Relaxed point defects in La2Sb4Au (P-4m2)

Each is one defect in a periodic cell, named by the atoms that it adds and removes. Nearby atoms may have rearranged, and its site needn't be the most stable one. Unless it was free, the lattice is the bulk crystal's, which may come from another functional.

One La vacancy (Au8La15Sb32), relaxed in PBEsol:
55
Lattice="-8.9267 -8.9267 0 0 8.9267 9.8293 -17.8533 17.8533 19.6587" pbc="T T T"
Sb -2.227 -2.221 0.003
Au -13.365 -4.463 4.905
Au -8.927 -0.003 4.933
Sb -8.927 -2.263 6.428
Sb -13.39 -2.232 6.425
Sb -8.927 2.232 6.474
Sb -4.477 2.232 6.45
La -11.144 -0.003 7.291
La -6.71 -0.003 7.291
La -6.71 4.467 7.291
La -2.224 4.455 7.266
Sb -11.154 6.685 9.832
Sb -6.7 6.685 9.832
Sb -8.927 8.911 9.842
Sb -4.483 8.918 9.821
Sb -11.161 2.232 9.922
Sb -8.927 4.426 9.878
La -8.927 6.64 12.398
La -13.39 6.695 12.398
La -8.927 11.158 12.4
La -4.532 11.158 12.369
Sb -11.131 4.306 13.19
Sb -15.631 4.494 13.219
Sb -11.149 8.896 13.219
Sb -6.705 8.896 13.219
Au -13.415 8.926 14.734
Au -8.927 13.393 14.763
Sb -22.317 6.695 16.255
Sb -17.853 6.727 16.258
Sb -17.853 11.158 16.317
Sb -13.377 11.158 16.28
La -20.077 8.935 17.096
La -15.629 8.935 17.096
La -15.629 13.382 17.096
La -11.144 13.393 17.12
Sb -20.07 11.158 19.649
Sb -15.637 11.158 19.649
Sb -13.41 13.398 19.65
Sb -13.37 17.845 19.65
Sb -17.853 13.406 19.672
Sb -15.626 15.632 19.661
Sb -17.853 17.891 19.707
Sb -24.546 11.158 19.752
La -22.317 15.622 22.227
La -17.853 15.677 22.228
La -13.322 20.085 22.198
Sb -24.575 13.233 23.019
Sb -20.075 13.421 23.049
Sb -20.058 18.011 23.019
Sb -15.649 18.011 23.019
Au -17.853 17.906 24.523
Au -17.853 22.264 24.523
Au -22.341 13.39 24.564
Au -22.292 17.853 24.564
Sb -22.297 22.325 29.479
